Relaxed structures from a DFT study of randomly placed P atoms on Ru sites in Ru (P63/mmc); 6.2 per 100 lattice sites

They can include metastable forms, forms that only their symmetry keeps from distorting, and reference structures, such as a clean host or a free molecule. Many lattices were held, and may come from another functional. Learned potentials proposed many of the starting structures, and made any amorphous part.

A periodic cell (12 P and 180 Ru atoms), relaxed in PBEsol with the lattice free:
192
Lattice="5.3881 -9.2664 -8.4589 10.7299 -0.0272 8.4593 -5.3631 -9.2773 8.4869" pbc="T T T"
Ru 5.405 -10.789 -5.262
Ru 4.055 -8.485 -5.316
Ru 6.714 -8.525 -5.296
Ru 2.728 -12.362 -3.162
Ru 5.4 -12.37 -3.172
Ru 9.443 -10.05 -3.204
Ru 4.043 -10.011 -3.188
Ru 2.7 -7.716 -3.235
Ru 5.375 -7.715 -3.203
Ru 8.054 -7.731 -3.186
Ru 6.769 -10.058 -3.14
Ru 4.028 -5.476 -3.111
P 5.265 -10.82 -1.277
P 9.464 -8.331 -1.2
P 2.725 -15.423 -1.077
Ru 10.839 -10.863 -1.104
P 1.353 -8.683 -1.057
Ru 6.584 -8.487 -1.063
Ru 12.098 -8.533 -1.07
Ru 4.003 -8.411 -1.055
Ru 8.075 -6.263 -1.054
Ru 4.022 -3.884 -1.068
Ru 1.382 -13.095 -1.027
Ru 4.032 -13.091 -1.04
Ru 6.709 -13.014 -0.96
Ru 2.763 -10.799 -1.024
Ru 2.39 -6.339 -1.048
P 5.413 -6.119 -0.991
Ru 1.33 -3.857 -1.05
Ru 8.345 -10.473 -0.856
Ru 6.391 -10.407 0.796
Ru 12.09 -10.064 1.038
Ru 8.116 -7.989 0.965
Ru 4.022 -5.485 0.988
Ru 5.376 -3.139 1.048
Ru 0.029 -16.994 1.079
Ru 2.698 -16.996 1.104
Ru 1.381 -14.68 1.077
Ru 4.025 -14.725 1.062
Ru 6.753 -14.688 1.074
Ru 0.021 -12.373 1.121
Ru 10.774 -12.411 1.064
Ru 2.7 -12.328 1.095
Ru 8.183 -12.339 1.081
Ru 14.763 -10.058 1.055
Ru 1.328 -10.038 1.092
Ru 2.678 -7.776 1.125
Ru 5.375 -7.791 1.108
Ru 10.766 -7.759 1.052
Ru 0.016 -7.713 1.111
Ru 13.432 -7.742 1.062
Ru 9.396 -5.476 1.053
Ru 1.313 -5.399 1.106
Ru 6.718 -5.443 1.054
Ru -0.003 -3.1 1.103
Ru 2.689 -3.106 1.056
Ru 1.355 -0.775 1.06
P 5.345 -12.581 1.213
Ru 3.938 -10.009 1.151
P 9.496 -10.158 1.293
Ru 8.076 -6.264 3.133
Ru 5.355 -6.192 3.144
Ru 5.391 -1.559 3.149
Ru 4.059 -17.796 3.205
Ru 0.018 -15.455 3.212
Ru 2.703 -15.462 3.183
Ru 5.375 -15.454 3.19
Ru 8.071 -15.457 3.194
Ru 4.029 -13.156 3.219
Ru 9.451 -13.158 3.194
Ru 12.105 -13.177 3.181
Ru -1.314 -13.141 3.236
Ru 1.339 -13.138 3.223
Ru 6.73 -13.131 3.183
Ru 10.772 -10.856 3.214
Ru -0.001 -10.824 3.206
Ru 2.676 -10.813 3.218
Ru 5.361 -10.828 3.214
Ru 8.038 -10.82 3.18
Ru 13.441 -10.824 3.175
Ru 6.731 -8.553 3.174
Ru -1.334 -8.488 3.196
Ru 1.325 -8.487 3.205
Ru 4.039 -8.488 3.232
Ru 9.403 -8.51 3.198
Ru 12.1 -8.544 3.185
Ru 0.011 -6.162 3.201
Ru 2.677 -6.189 3.189
Ru 10.738 -6.214 3.187
Ru 13.429 -6.193 3.17
P -1.341 -3.874 3.209
Ru 1.399 -3.867 3.192
Ru 3.988 -3.905 3.175
P 6.728 -3.879 3.15
Ru 9.404 -3.915 3.171
Ru 2.697 -1.555 3.174
Ru 12.067 -5.415 5.242
Ru 5.395 -3.131 5.243
Ru 5.396 -17.006 5.283
Ru 8.072 -17.017 5.299
Ru 1.353 -14.727 5.319
Ru 4.039 -14.701 5.33
Ru 6.733 -14.692 5.306
Ru 9.41 -14.694 5.309
Ru 12.12 -14.713 5.338
Ru -2.683 -12.36 5.309
Ru 2.699 -12.363 5.315
Ru 5.361 -12.378 5.299
Ru 8.077 -12.371 5.31
Ru 10.761 -12.395 5.325
P 0.04 -12.285 5.303
Ru 4.024 -10.052 5.338
Ru 6.709 -10.062 5.302
Ru 9.405 -10.063 5.29
Ru 12.109 -10.062 5.313
Ru -1.357 -10.034 5.31
Ru 1.361 -10.047 5.322
Ru 8.066 -7.759 5.291
Ru -2.666 -7.735 5.3
Ru 0.008 -7.72 5.322
Ru 2.678 -7.739 5.307
Ru 5.392 -7.735 5.293
Ru 10.794 -7.727 5.306
Ru -1.336 -5.4 5.304
Ru 1.351 -5.377 5.322
Ru 4.03 -5.423 5.308
Ru 6.727 -5.413 5.268
Ru 9.406 -5.439 5.285
Ru 2.696 -3.058 5.339
Ru 8.066 -3.114 5.279
Ru 10.762 -3.101 5.274
Ru 6.734 -0.793 5.264
Ru 9.395 -17.791 7.422
Ru 8.086 -15.47 7.416
Ru 10.738 -15.48 7.441
Ru 5.377 -15.441 7.421
Ru 4.024 -13.169 7.435
Ru 6.725 -13.153 7.414
Ru 1.342 -13.15 7.439
Ru 9.415 -13.145 7.426
Ru -2.682 -10.852 7.435
Ru 10.739 -10.874 7.43
Ru -0.009 -10.849 7.421
Ru 2.696 -10.839 7.434
Ru 5.358 -10.832 7.44
Ru 8.074 -10.819 7.415
Ru -4.028 -8.496 7.419
Ru -1.327 -8.492 7.434
Ru 1.345 -8.506 7.416
Ru 4.037 -8.506 7.428
Ru 6.739 -8.515 7.408
Ru 9.461 -8.485 7.41
Ru 0.025 -6.162 7.422
Ru 2.657 -6.156 7.413
Ru 5.387 -6.182 7.396
Ru 8.024 -6.212 7.411
P 10.61 -6.013 7.424
Ru 6.719 -3.869 7.372
Ru 4.053 -3.847 7.402
Ru 9.404 -3.843 7.413
Ru 8.081 -1.57 7.396
Ru 10.75 -1.546 7.407
Ru 6.707 -14.712 9.546
Ru 9.408 -14.695 9.541
Ru 5.362 -12.416 9.535
Ru 8.065 -12.384 9.549
Ru -1.313 -10.064 9.541
Ru 1.341 -10.054 9.539
P 4.038 -10.06 9.531
Ru 6.729 -10.054 9.535
Ru 9.37 -10.07 9.535
Ru 8.061 -7.75 9.526
Ru 0.011 -7.73 9.535
Ru 2.666 -7.717 9.529
Ru 5.393 -7.742 9.54
Ru 4.03 -5.417 9.505
Ru 6.695 -5.436 9.525
Ru 9.393 -5.421 9.516
Ru 8.065 -3.114 9.524
Ru 2.682 -12.432 9.553
Ru 6.697 -13.154 11.638
Ru 2.699 -10.816 11.623
Ru 5.36 -10.841 11.637
Ru 1.347 -8.518 11.643
Ru 4.024 -8.543 11.637
Ru 8.054 -10.841 11.66
Ru 6.726 -8.503 11.653
Ru 5.367 -6.206 11.658
Ru 8.035 -6.212 11.665
Ru 4.033 -10.067 13.743
Ru 6.712 -10.065 13.761
Ru 5.362 -7.75 13.772

A periodic cell (12 P and 180 Ru atoms), relaxed in PBEsol with the lattice free:
192
Lattice="-8.0567 9.2672 -4.2335 -2.681 4.6343 12.6939 10.7531 9.2778 0.0029" pbc="T T T"
Ru -6.708 8.451 -3.159
Ru -5.367 10.798 -3.175
Ru -2.693 10.8 -3.186
Ru -4.024 13.128 -3.174
Ru -1.326 13.132 -3.184
Ru -0.012 15.466 -3.174
Ru 2.685 15.456 -3.173
Ru 1.359 17.762 -3.168
P -3.78 5.35 -1.196
Ru 2.8 12.547 -1.185
Ru -2.626 3.093 -1.058
Ru -1.293 5.399 -1.072
Ru 1.364 5.435 -1.06
Ru -5.268 7.649 -1.065
Ru -0.002 7.721 -1.085
Ru 2.702 7.706 -1.058
Ru -2.666 7.754 -1.078
Ru -6.7 10.012 -1.064
Ru -4.023 10.039 -1.072
Ru -1.37 10.01 -1.068
Ru 6.765 10.092 -1.078
Ru -5.378 12.336 -1.07
Ru 0.023 12.409 -1.06
Ru -1.348 14.663 -1.054
Ru -0.022 16.994 -1.059
P 2.645 17.145 -1.098
P 1.081 10.011 -1.017
P 4.305 10.002 -0.99
Ru -2.668 12.347 -1.04
Ru 5.501 12.762 -0.994
Ru 1.321 14.682 -1.05
Ru 3.925 14.875 -0.909
Ru 2.712 10.788 0.732
Ru -2.719 6.164 0.974
Ru 2.693 6.184 1.048
Ru -6.769 8.464 1.02
Ru -4.001 8.493 1.042
Ru 1.362 8.485 1.048
Ru -5.377 10.784 1.034
Ru 8.047 10.845 1.049
Ru 5.395 10.905 1.035
Ru -4.031 13.123 1.046
Ru 0.017 1.538 1.064
Ru -1.328 3.86 1.055
Ru 1.342 3.854 1.056
Ru -0.018 6.185 1.062
Ru 5.374 6.182 1.072
Ru -1.333 8.49 1.057
Ru 4.042 8.497 1.085
Ru 6.716 8.529 1.06
Ru -8.046 10.805 1.083
Ru -2.689 10.792 1.064
Ru -0.004 10.821 1.073
Ru -6.719 13.122 1.054
Ru -1.357 13.113 1.084
Ru 1.334 13.118 1.054
Ru 3.993 13.139 1.07
Ru -2.688 15.45 1.057
Ru -0.007 15.443 1.067
Ru 2.578 15.49 1.134
Ru -1.358 17.787 1.053
Ru 1.337 17.766 1.077
P 5.148 15.545 1.16
Ru 6.642 13.328 1.275
Ru -5.382 7.727 3.141
Ru -2.694 7.689 3.149
Ru 1.38 10.034 3.108
Ru 4.027 10.089 3.12
P -8.008 12.338 3.115
Ru 2.625 12.333 3.115
P -2.816 12.356 3.11
Ru 0.002 3.074 3.187
Ru -1.309 5.389 3.167
Ru 1.347 5.405 3.164
Ru 4.024 5.41 3.172
Ru -0.009 7.73 3.161
Ru 2.684 7.717 3.172
Ru 5.394 7.729 3.17
Ru -6.674 9.98 3.174
Ru -4.036 10.024 3.16
Ru -1.309 10.007 3.176
Ru 6.714 10.07 3.171
Ru 9.388 10.078 3.166
Ru -5.39 12.314 3.163
Ru 0.004 12.313 3.212
Ru 8.099 12.344 3.192
Ru 5.264 12.362 3.249
Ru -4.022 14.691 3.165
Ru -1.347 14.681 3.176
Ru 1.342 14.668 3.198
Ru 3.982 14.667 3.158
Ru -2.684 16.996 3.179
Ru -0.006 16.994 3.187
Ru 2.673 17.005 3.19
Ru 1.32 19.306 3.193
P -3.771 5.344 3.365
Ru -1.341 3.836 5.304
Ru -2.64 6.192 5.33
Ru 0.022 6.178 5.295
Ru 2.677 6.186 5.282
Ru -4.016 8.468 5.275
Ru -1.331 8.476 5.278
Ru 1.35 8.515 5.268
Ru 4.026 8.504 5.274
Ru -8.044 10.812 5.266
Ru -5.345 10.795 5.29
Ru -2.695 10.843 5.258
P 0.045 10.754 5.278
Ru 2.71 10.825 5.272
Ru 5.361 10.786 5.296
Ru 8.054 10.814 5.295
Ru -9.376 13.109 5.294
Ru -6.724 13.11 5.292
Ru -4.002 13.125 5.276
Ru 1.382 13.147 5.309
Ru 6.763 13.136 5.315
Ru -1.338 13.15 5.314
P 4.011 13.171 5.349
Ru -2.658 15.429 5.288
Ru 0.014 15.446 5.299
Ru 2.672 15.429 5.313
Ru 5.409 15.422 5.257
Ru -5.363 15.452 5.285
Ru 1.356 17.747 5.326
Ru -4.029 17.776 5.284
Ru -1.333 17.767 5.309
Ru 4.044 17.756 5.288
Ru -0.012 20.102 5.302
Ru -5.321 7.695 7.336
Ru -1.312 5.402 7.429
Ru 1.353 5.421 7.413
Ru -2.646 7.714 7.414
Ru 0.021 7.727 7.399
Ru 2.695 7.695 7.404
Ru -6.702 10.028 7.404
Ru -3.997 10.031 7.369
Ru 4.029 10.044 7.396
Ru 6.722 10.047 7.429
Ru -1.309 10.053 7.367
Ru 1.363 10.056 7.408
Ru -8.043 12.317 7.402
Ru 0.017 12.348 7.392
Ru -5.359 12.356 7.389
Ru -2.672 12.354 7.384
Ru 2.723 12.372 7.412
Ru 5.382 12.385 7.398
Ru 8.059 12.352 7.438
Ru -6.708 14.672 7.393
Ru -4.023 14.673 7.392
Ru -1.326 14.681 7.435
Ru 6.729 14.693 7.401
Ru -5.362 16.991 7.414
Ru -2.688 16.991 7.388
Ru 2.7 16.996 7.388
Ru -1.343 19.327 7.413
Ru 1.358 19.317 7.392
Ru 0.021 21.631 7.442
Ru 1.337 14.7 7.47
Ru 4.051 14.725 7.477
Ru 0.02 16.989 7.464
Ru 4.16 17.708 9.445
P 1.37 17.788 9.439
Ru -2.658 6.184 9.537
Ru -0.005 6.18 9.531
Ru -3.986 8.476 9.502
Ru -1.31 8.505 9.523
Ru 1.363 8.499 9.524
Ru -5.345 10.799 9.469
Ru -2.675 10.781 9.495
Ru 0.015 10.818 9.487
Ru 2.708 10.836 9.525
Ru 5.376 10.829 9.537
Ru -6.713 13.102 9.519
Ru -4.012 13.121 9.489
Ru -1.324 13.14 9.512
Ru 4.033 13.139 9.507
Ru 6.72 13.14 9.53
Ru 1.354 13.151 9.519
P 5.315 15.418 9.509
Ru -2.687 15.454 9.515
Ru -1.38 17.787 9.493
Ru -0.046 15.368 9.62
Ru 2.555 15.585 9.646
Ru 2.714 19.951 9.569
Ru -1.322 5.386 11.646
Ru -2.654 7.722 11.649
Ru 0.019 7.722 11.631
Ru 1.341 10.073 11.635
Ru 4.033 10.059 11.628
Ru 2.708 12.378 11.639
Ru 5.379 12.386 11.64
Ru 6.718 14.704 11.646

A periodic cell (12 P and 180 Ru atoms), relaxed in PBEsol with the lattice free:
192
Lattice="1.3203 -2.3514 12.6896 -12.0689 -6.9654 0.0362 6.7128 -11.6009 -4.2129" pbc="T T T"
P 2.651 -12.364 -3.192
Ru 5.416 -12.342 -3.185
Ru 4.057 -10.036 -3.168
Ru -5.346 -17.005 -3.13
Ru -2.667 -17.013 -3.128
Ru -4.017 -14.695 -3.109
Ru -1.343 -14.693 -3.13
Ru 1.355 -14.702 -3.136
Ru -0.009 -12.352 -3.108
Ru 4.027 -13.094 -1.127
Ru 2.705 -10.865 -1.062
Ru -8.037 -10.826 -1.053
Ru 5.369 -10.845 -1.059
Ru 4.031 -8.504 -1.051
Ru 0.003 -6.184 -1.052
Ru 1.358 -3.859 -1.088
Ru -4.016 -17.803 -1.005
Ru -5.336 -15.461 -0.98
Ru -2.691 -15.47 -1.018
Ru -0.04 -15.491 -1.016
Ru -3.999 -13.155 -1.023
Ru -6.704 -13.135 -0.997
Ru -1.336 -13.135 -1.004
Ru 1.346 -13.126 -1.03
Ru -0.011 -10.852 -0.978
Ru -5.355 -10.819 -1.025
Ru -2.678 -10.816 -0.994
Ru -6.692 -8.514 -1.02
Ru -4.013 -8.496 -1.023
Ru -1.339 -8.501 -1.004
Ru 1.346 -8.507 -1.037
Ru -2.68 -6.173 -1.009
Ru 2.714 -6.191 -1.036
Ru 2.699 -12.405 1.046
Ru 1.35 -5.399 1.041
Ru -2.675 -3.078 1.046
Ru 0.031 -3.066 1.01
Ru -5.381 -17.059 1.121
Ru -2.695 -17.036 1.124
P -4.076 -14.765 1.126
Ru -6.747 -14.687 1.1
Ru -1.34 -14.695 1.091
Ru 1.322 -14.715 1.077
P -8.047 -12.39 1.121
Ru -5.327 -12.378 1.093
P 0.052 -12.433 1.057
Ru 5.338 -12.407 1.055
Ru -2.684 -12.339 1.116
Ru -9.39 -10.064 1.075
Ru -6.671 -10.073 1.091
Ru 1.383 -10.054 1.062
Ru 4.024 -10.069 1.072
Ru -3.999 -10.045 1.105
Ru -1.391 -10.017 1.126
Ru 2.689 -7.795 1.076
Ru -10.724 -7.745 1.09
Ru -8.036 -7.747 1.085
Ru -5.365 -7.737 1.103
Ru -2.651 -7.695 1.136
Ru 0.008 -7.739 1.074
Ru -6.705 -5.398 1.076
Ru -1.339 -5.363 1.067
Ru -3.98 -5.37 1.157
P -1.111 -3.741 3.025
Ru 0.04 -6.185 3.103
Ru -4.042 -17.828 3.243
P -1.339 -17.83 3.188
Ru -5.35 -15.471 3.19
Ru -2.688 -15.466 3.204
Ru 2.69 -15.47 3.162
Ru -0.019 -15.444 3.208
Ru -6.705 -13.154 3.235
Ru -4.024 -13.186 3.211
Ru -1.319 -13.171 3.212
Ru 1.332 -13.182 3.202
Ru 4.013 -13.204 3.173
Ru 6.681 -13.178 3.191
Ru -8.032 -10.856 3.195
Ru 0.008 -10.874 3.153
Ru 2.669 -10.85 3.18
Ru 5.376 -10.854 3.176
Ru -5.353 -10.839 3.216
Ru -9.387 -8.522 3.201
Ru -6.701 -8.516 3.206
Ru -3.989 -8.456 3.207
Ru 1.333 -8.509 3.177
Ru 4.028 -8.525 3.187
Ru -8.056 -6.206 3.222
Ru -5.388 -6.216 3.207
Ru 2.686 -6.191 3.164
P -4.327 -3.972 3.205
Ru 1.362 -3.889 3.165
Ru 0.009 -1.511 3.165
P -2.745 -10.863 3.275
Ru -1.293 -8.371 3.28
Ru -2.565 -6.041 3.394
Ru -2.66 -3.394 4.889
Ru -4.038 -19.384 5.346
P -5.436 -17.008 5.263
Ru -2.677 -17.028 5.328
Ru -0.064 -17.038 5.31
Ru -4.019 -14.724 5.314
Ru -1.351 -14.713 5.325
Ru 1.338 -14.725 5.321
Ru 4.013 -14.709 5.324
Ru -8.07 -12.413 5.305
Ru -5.389 -12.405 5.348
Ru -2.706 -12.411 5.333
Ru -0.005 -12.397 5.296
Ru 2.683 -12.406 5.296
Ru 5.356 -12.423 5.298
Ru -9.408 -10.112 5.315
Ru -6.722 -10.075 5.318
Ru -1.367 -10.126 5.263
Ru 1.352 -10.126 5.292
Ru 4 -10.067 5.289
Ru -4.024 -10.046 5.324
Ru -10.763 -7.768 5.325
Ru -5.366 -7.771 5.324
Ru 2.688 -7.752 5.294
Ru -8.075 -7.744 5.316
Ru -6.735 -5.451 5.342
Ru 1.253 -5.466 5.272
Ru -0.002 -3.099 5.27
Ru -6.752 -14.713 5.355
P 0.089 -8.057 5.368
Ru -2.745 -7.758 5.353
Ru -4.165 -5.46 5.395
P -1.394 -5.404 5.51
Ru -4.05 -17.794 7.445
Ru -1.354 -17.816 7.426
Ru -0.001 -15.497 7.441
Ru 2.678 -15.484 7.428
P -6.686 -13.163 7.407
Ru -1.371 -13.176 7.448
Ru 1.325 -13.169 7.417
Ru 4.012 -13.185 7.439
Ru 6.701 -13.169 7.405
Ru -2.69 -10.861 7.415
Ru -0.021 -10.863 7.42
Ru -8.061 -10.847 7.431
Ru -5.392 -10.809 7.433
Ru 2.682 -10.848 7.412
Ru 5.364 -10.832 7.412
Ru -9.416 -8.559 7.435
Ru -6.716 -8.536 7.448
Ru -1.358 -8.539 7.421
Ru 1.328 -8.548 7.429
Ru 3.994 -8.522 7.419
Ru -2.721 -6.213 7.441
Ru -0.004 -6.24 7.416
Ru 2.63 -6.218 7.402
Ru -1.384 -3.871 7.39
Ru 1.329 -3.88 7.377
Ru -5.347 -15.514 7.453
Ru -2.686 -15.496 7.453
Ru -4.023 -13.189 7.45
Ru -4.052 -8.554 7.462
Ru -5.402 -6.23 7.472
Ru -8.051 -12.421 9.52
Ru -5.396 -12.411 9.525
Ru -0.017 -12.398 9.538
Ru 2.646 -12.41 9.548
Ru -9.416 -10.066 9.545
Ru 4.008 -10.082 9.526
Ru -0.029 -7.766 9.532
Ru 2.666 -7.766 9.539
Ru -4.043 -5.427 9.536
Ru -1.368 -5.442 9.509
Ru 1.317 -5.445 9.509
Ru -0.017 -3.126 9.517
Ru -5.385 -17.058 9.552
Ru -6.716 -14.736 9.59
Ru -4.033 -14.733 9.574
Ru -1.325 -14.721 9.554
Ru -2.692 -12.404 9.565
Ru -6.722 -10.083 9.56
Ru -4.032 -10.086 9.562
Ru -1.355 -10.087 9.553
Ru 1.337 -10.111 9.552
Ru -8.071 -7.754 9.557
Ru -5.378 -7.769 9.579
Ru -2.697 -7.768 9.558
Ru -0.02 -6.212 11.64
Ru -1.366 -3.884 11.644
Ru 1.337 -3.886 11.603
Ru -8.06 -10.859 11.654
Ru -9.399 -8.532 11.672
Ru -6.718 -8.544 11.676
Ru -4.029 -8.526 11.683
Ru -5.392 -6.204 11.659
Ru -2.696 -6.225 11.655
